Relaxed structures: GaSb/In0.625Al0.125Ga0.25As on GaSb(001)

Each layer is strained to the substrate's lattice, and an alloy is one quasirandom cell.

Bulk In0.625Al0.125Ga0.25As, strained in its (001) plane (2 Al, 16 As, 4 Ga and 10 In atoms), relaxed in r2SCAN+rVV10:
32
Lattice="8.6394 0 0 0 8.6394 0 0 0 11.4432" pbc="T T T"
Al 4.347 0.003 0.785
In 8.597 0.001 0.767
Ga 4.347 4.318 0.774
Ga 8.603 4.318 0.75
As 2.152 4.32 1.986
As 2.262 0.001 2.085
As 6.478 4.321 2.149
As 6.364 0 2.248
In 2.192 2.196 3.524
Ga 6.446 2.193 3.53
In 2.193 6.445 3.525
Al 6.447 6.451 3.53
As 8.541 2.158 4.868
As 8.539 6.481 4.862
As 4.418 2.264 4.978
As 4.421 6.372 4.972
Ga 4.364 4.32 6.376
In 8.61 4.321 6.374
In 4.355 8.636 6.39
In 8.604 8.638 6.384
As 2.276 4.319 7.744
As 6.375 4.32 7.807
As 2.159 0 7.864
As 6.481 -0.001 7.928
In 2.204 2.2 9.341
In 2.204 6.439 9.342
In 6.441 2.2 9.36
In 6.441 6.439 9.361
As 8.634 2.269 10.809
As 8.634 6.369 10.811
As 4.329 2.159 10.93
As 4.33 6.482 10.933

A superlattice of the two layers (4 Al, 24 As, 31 Ga, 13 In and 24 Sb atoms), relaxed in r2SCAN:
96
Lattice="8.6394 0 0 0 8.6394 0 0 0 35.507" pbc="T T T"
Ga 8.589 4.321 0.73
Ga 4.367 8.638 0.746
Ga 8.589 8.638 0.721
Ga 4.369 4.322 0.764
Sb 2.153 0.001 2.215
Sb 2.152 4.319 2.224
Sb 6.485 0 2.318
Sb 6.488 4.32 2.328
Ga 2.155 2.159 3.764
Ga 6.484 2.158 3.836
Ga 2.155 6.481 3.763
Ga 6.484 6.481 3.837
Sb 0.017 2.159 5.339
Sb 4.302 2.16 5.331
Sb 0.017 6.481 5.339
Sb 4.302 6.48 5.332
Ga 0.009 0 6.87
Ga 4.311 0 6.867
Ga 0.008 4.32 6.872
Ga 4.31 4.32 6.868
Sb 2.159 0 8.409
Sb 6.481 0 8.395
Sb 2.16 4.32 8.415
Sb 6.479 4.32 8.401
Ga 2.157 2.156 9.943
Ga 6.482 2.156 9.939
Ga 2.157 6.483 9.943
Ga 6.482 6.483 9.939
Sb 0.002 2.157 11.482
Sb 4.318 2.15 11.47
Sb 0.002 6.482 11.482
Sb 4.318 6.489 11.47
Ga 0.005 0 13.027
Ga 4.314 0 13.023
Ga 0.005 4.32 13.016
Ga 4.314 4.32 12.983
Sb 2.178 4.319 14.542
Sb 6.461 4.32 14.515
Sb 2.161 0 14.578
Sb 6.478 0 14.55
Ga 2.182 2.178 16.104
Ga 6.459 2.177 16.061
Ga 2.183 6.461 16.104
Ga 6.46 6.462 16.061
Sb 4.344 2.152 17.648
Sb 8.618 2.233 17.575
Sb 8.618 6.404 17.575
Sb 4.346 6.487 17.649
Al 4.359 0.002 19.233
In 8.587 0 19.237
Ga 4.361 4.318 19.168
Ga 8.59 4.318 19.177
As 2.159 4.32 20.41
As 2.267 0 20.543
As 6.471 4.322 20.597
As 6.36 8.637 20.726
In 2.197 2.205 21.981
Ga 6.444 2.199 22.006
In 2.198 6.435 21.983
Al 6.446 6.444 22.004
As 8.546 2.16 23.34
As 8.543 6.478 23.332
As 4.42 6.368 23.448
As 4.414 2.267 23.455
Ga 4.365 4.32 24.865
In 8.611 4.321 24.859
In 4.354 8.635 24.874
In 8.605 8.637 24.866
As 2.276 4.319 26.239
As 6.375 4.32 26.3
As 2.159 8.639 26.359
As 6.481 8.638 26.42
In 2.207 2.201 27.844
In 2.207 6.437 27.845
In 6.438 2.201 27.862
In 6.438 6.438 27.864
As 8.635 2.278 29.315
As 8.635 6.361 29.316
As 4.329 2.159 29.447
As 4.33 6.482 29.45
In 8.601 0.001 30.702
Ga 8.605 4.318 30.723
Al 4.349 0.003 30.754
Ga 4.343 4.319 30.75
As 2.248 0.001 32.043
As 2.15 4.32 31.983
As 6.478 4.324 32.137
As 6.386 0 32.201
In 2.171 2.178 33.511
Ga 6.458 2.179 33.509
In 2.173 6.462 33.51
Al 6.461 6.47 33.505
As 4.419 2.176 34.946
As 8.533 2.162 34.908
As 4.424 6.463 34.939
As 8.532 6.478 34.901
